Relaxed surfaces of NbTlBrCl2I3 (P1)

Miller indices refer to the conventional cell with roughly a = 7.3 Å, b = 7.3 Å, c = 7.3 Å, alpha = 62.0°, beta = 62.0°, gamma = 62.0°. A slab's termination, or an adsorbate's site, needn't be the most stable one. Unless it was free, the lattice is the bulk crystal's, which may come from another functional.

A (111) slab (3 Br, 6 Cl, 9 I, 3 Nb and 3 Tl atoms), relaxed in r2SCAN+rVV10 with the first 8 atoms held:
24
Lattice="7.3995 0 0 3.6435 6.7297 0 0 0 29.5151" pbc="T T F"
I 5.701 2.081 13.185
I 1.882 0.566 13.294
I 9.823 4.901 13.361
Nb 7.017 0.34 14.894
Tl 6.901 4.7 14.859
Cl 7.88 2.089 16.223
Br 4.92 0.305 16.298
Cl 4.287 5.498 16.331
I 6.083 6.654 7.379
I 6.033 2.685 7.481
I 9.451 4.604 7.474
Nb 7.162 4.701 9.024
Tl 3.426 2.325 9.519
Cl 8.229 6.322 10.377
Cl 7.971 3.018 10.481
Br 5.077 4.894 10.456
I 9.119 4.302 18.928
I 5.366 3.108 19.033
I 2.5 0.467 19.164
Tl 6.777 0.361 20.187
Nb 3.15 2.716 20.698
Cl 3.8 4.596 21.947
Cl 4.42 1.3 22.084
Br 8.472 2.409 22.071

A (021) slab (4 Br, 8 Cl, 12 I, 4 Nb and 4 Tl atoms), relaxed in r2SCAN+rVV10 with the first 16 atoms held:
32
Lattice="7.3423 0 0 3.6348 12.4108 0 0 0 29.3983" pbc="T T F"
Cl 3.06 8.374 12.508
Cl 7.586 0.959 13.213
I 4.053 1.573 13.216
Br 1.284 4.256 13.241
Nb 6.43 3.014 13.315
Tl 7.615 7.297 13.351
I 4.965 5.364 13.608
I 6.084 10.233 13.723
Cl 6.523 2.926 15.675
Cl 7.342 7.921 16.379
I 3.809 8.535 16.382
Br 8.382 11.218 16.407
Tl 3.736 1.849 16.518
Nb 6.186 9.976 16.482
I 4.722 12.326 16.775
I 2.206 4.785 16.89
I 2.816 8.852 7.463
Cl 4.167 6.427 9.989
I 7.944 7.104 10.094
Nb 3.037 8.428 10.126
Br 5.238 9.691 10.144
Tl 0.671 0.318 10.32
I 6.301 3.22 10.54
I 8.987 10.958 10.532
Cl 6.259 9.876 18.846
I 7.175 3.022 19.449
Cl 3.426 2.466 19.535
Tl 3.357 8.686 19.592
Nb 2.114 4.426 19.695
Br 4.339 5.794 19.7
I 8.023 6.82 19.878
Cl 2.182 4.338 21.999

A (102) slab (4 Br, 8 Cl, 12 I, 4 Nb and 4 Tl atoms), relaxed in r2SCAN+rVV10 with the first 16 atoms held:
32
Lattice="7.2644 0 0 3.9156 12.4259 0 0 0 29.4789" pbc="T T F"
Cl 3.035 7.425 12.499
I 3.898 0.473 13.083
Tl 7.65 5.967 13.198
Br 4.114 12.037 13.18
Nb 6.295 1.843 13.342
Cl 1.111 2.959 13.447
I 4.854 4.207 13.605
I 6.297 8.908 13.783
Cl 6.29 1.672 15.696
I 3.804 7.146 16.28
Tl 3.64 0.214 16.395
Br 7.368 6.284 16.377
Nb 6.201 8.516 16.538
Cl 8.281 9.632 16.644
I 4.76 10.88 16.801
I 2.287 3.155 16.98
I 3.174 8.009 7.452
I 7.953 6.26 9.916
Br 4.288 5.351 9.965
Nb 3.147 7.52 10.119
Tl 4.504 11.659 10.123
Cl 5.206 8.68 10.343
I 9.001 10.041 10.427
I 6.36 2.19 10.572
Cl 6.184 8.333 18.897
I 7.001 1.42 19.394
Tl 3.42 6.812 19.51
Br 3.353 0.548 19.583
Nb 2.063 2.706 19.772
Cl 4.143 3.954 19.876
I 7.905 5.136 19.974
Cl 2.054 2.558 22.071

A (1-10) slab (3 Br, 6 Cl, 9 I, 3 Nb and 3 Tl atoms), relaxed in r2SCAN+rVV10 with the first 10 atoms held:
24
Lattice="7.1908 0 0 0.4615 10.425 0 0 0 26.6104" pbc="T T F"
Cl 1.954 9.789 11.239
I 2.538 6.093 11.522
I 5.637 10.004 11.78
I 0.245 2.752 12.212
Tl 5.335 7.001 13.087
Nb 0.342 0.136 13.153
Cl 2.41 0.661 14.161
Br 0.887 8.255 14.176
Cl 5.491 4.633 15.088
I 6.074 0.937 15.371
Cl 5.067 4.513 7.362
I 1.527 4.896 7.94
I 3.991 7.919 8.354
Tl 1.172 1.885 9.235
Nb 3.965 5.36 9.222
Br 3.919 2.923 10.179
Cl 6.003 5.677 10.357
I 2.016 4.699 15.635
I 4.195 7.974 16.03
Tl 1.765 1.806 16.906
Nb 4.42 5.4 17.069
Br 4.556 3.041 18.028
Cl 6.438 5.953 18.018
I 2.888 6.139 19.175

A (01-1) slab (3 Br, 6 Cl, 9 I, 3 Nb and 3 Tl atoms), relaxed in r2SCAN+rVV10 with the first 10 atoms held:
24
Lattice="7.3423 0 0 0.6586 10.2821 0 0 0 26.6454" pbc="T T F"
Cl 1.561 9.342 11.212
I 2.404 5.652 11.611
I 5.37 9.574 11.78
I 6.987 2.398 12.332
Nb 7.747 10.033 13.15
Tl 5.053 6.629 13.299
Cl 7.84 7.819 13.971
Br 1.942 0.295 14.269
Cl 4.781 4.07 15.034
I 5.624 0.38 15.433
Cl 4.988 4.392 7.372
I 1.414 4.608 7.953
I 3.701 7.699 8.482
Nb 3.848 5.112 9.257
Tl 1.154 1.727 9.497
Cl 3.876 2.808 10.051
Br 6.018 5.556 10.451
I 1.296 4.293 15.572
I 3.619 7.385 16.207
Tl 0.9 1.519 17.055
Nb 3.731 4.742 17.055
Cl 3.751 2.458 17.744
Br 5.89 5.158 18.151
I 2.215 5.337 19.229

A (101) slab (3 Br, 6 Cl, 9 I, 3 Nb and 3 Tl atoms), relaxed in r2SCAN+rVV10 with the first 10 atoms held:
24
Lattice="7.3995 0 0 0.0925 7.2638 0 0 0 30.3679" pbc="T T F"
Cl 0.666 0.872 12.241
I 2.609 4.85 12.759
Tl 7.086 3.534 13.501
I 5.711 6.348 14.628
Cl 4.472 2.842 15.026
Nb 3.446 4.936 15.413
I 2.038 0.086 15.771
Br 1.349 3.795 16.231
Cl 4.309 4.93 17.609
I 6.16 1.645 18.127
I 6.174 0.653 7.433
Tl 3.608 6.298 8.479
I 2.094 1.994 9.101
Cl 0.78 5.916 9.704
Nb 7.155 0.785 10.107
I 5.895 3.201 10.334
Br 5.17 6.936 11.022
Tl 3.256 0.396 18.963
I 1.891 3.218 19.934
Cl 0.73 7.077 20.527
Nb 6.98 1.908 20.903
I 5.695 4.272 20.972
Br 4.892 0.707 21.66
Cl 0.421 2.041 23.027

A (010) slab (3 Br, 6 Cl, 9 I, 3 Nb and 3 Tl atoms), relaxed in r2SCAN+rVV10 with the first 8 atoms held:
24
Lattice="7.3995 0 0 3.551 6.2528 0 0 0 31.6923" pbc="T T F"
I 8.596 5.994 13.627
Cl 6.416 3.176 14.761
I 1.464 0.209 15.072
Nb 7.279 5.065 15.883
Br 9.377 3.777 16.442
I 4.566 1.047 17.317
Cl 6.254 4.324 17.879
Tl 3.639 5.987 18.066
I 4.86 3.44 7.419
Cl 2.774 0.551 8.488
I 8.707 3.868 8.833
Nb 3.602 2.401 9.566
Br 5.712 1.2 10.255
I 4.386 4.685 11.112
Cl 2.517 1.726 11.585
Tl 7.335 3.516 11.725
I 8.633 2.425 19.992
I 4.934 2.712 20.986
Cl 10.316 5.818 21.283
Nb 7.23 1.709 22.207
Br 1.904 0.795 23.342
I 7.716 4.145 23.44
Tl 3.808 3.948 23.734
Cl 5.878 1.127 24.089

A (100) slab (3 Br, 6 Cl, 9 I, 3 Nb and 3 Tl atoms), relaxed in r2SCAN+rVV10 with the first 8 atoms held:
24
Lattice="7.1908 0 0 3.9982 6.5252 0 0 0 31.5686" pbc="T T F"
I 3.782 4.323 13.54
Cl 5.029 1.014 14.753
I 1.521 1.507 15.062
Nb 3.878 2.767 15.843
Cl 5.947 3.785 16.347
I 9.611 4.721 17.161
Tl 5.218 6.378 17.889
Br 3.963 1.508 18.029
I 7.588 6.17 7.456
Cl 8.827 2.851 8.618
I 5.268 3.389 8.875
Nb 7.703 4.581 9.629
Cl 9.703 5.636 10.32
I 6.165 6.512 11.063
Tl 4.833 1.776 11.63
Br 7.661 3.29 11.846
I 7.313 2.788 19.755
I 9.918 5.804 20.898
Cl 2.206 0.223 21.187
Nb 7.426 1.321 22.033
I 5.169 2.593 22.982
Cl 8.789 2.877 23.175
Tl 7.896 5.986 23.554
Br 4.339 6.379 24.152
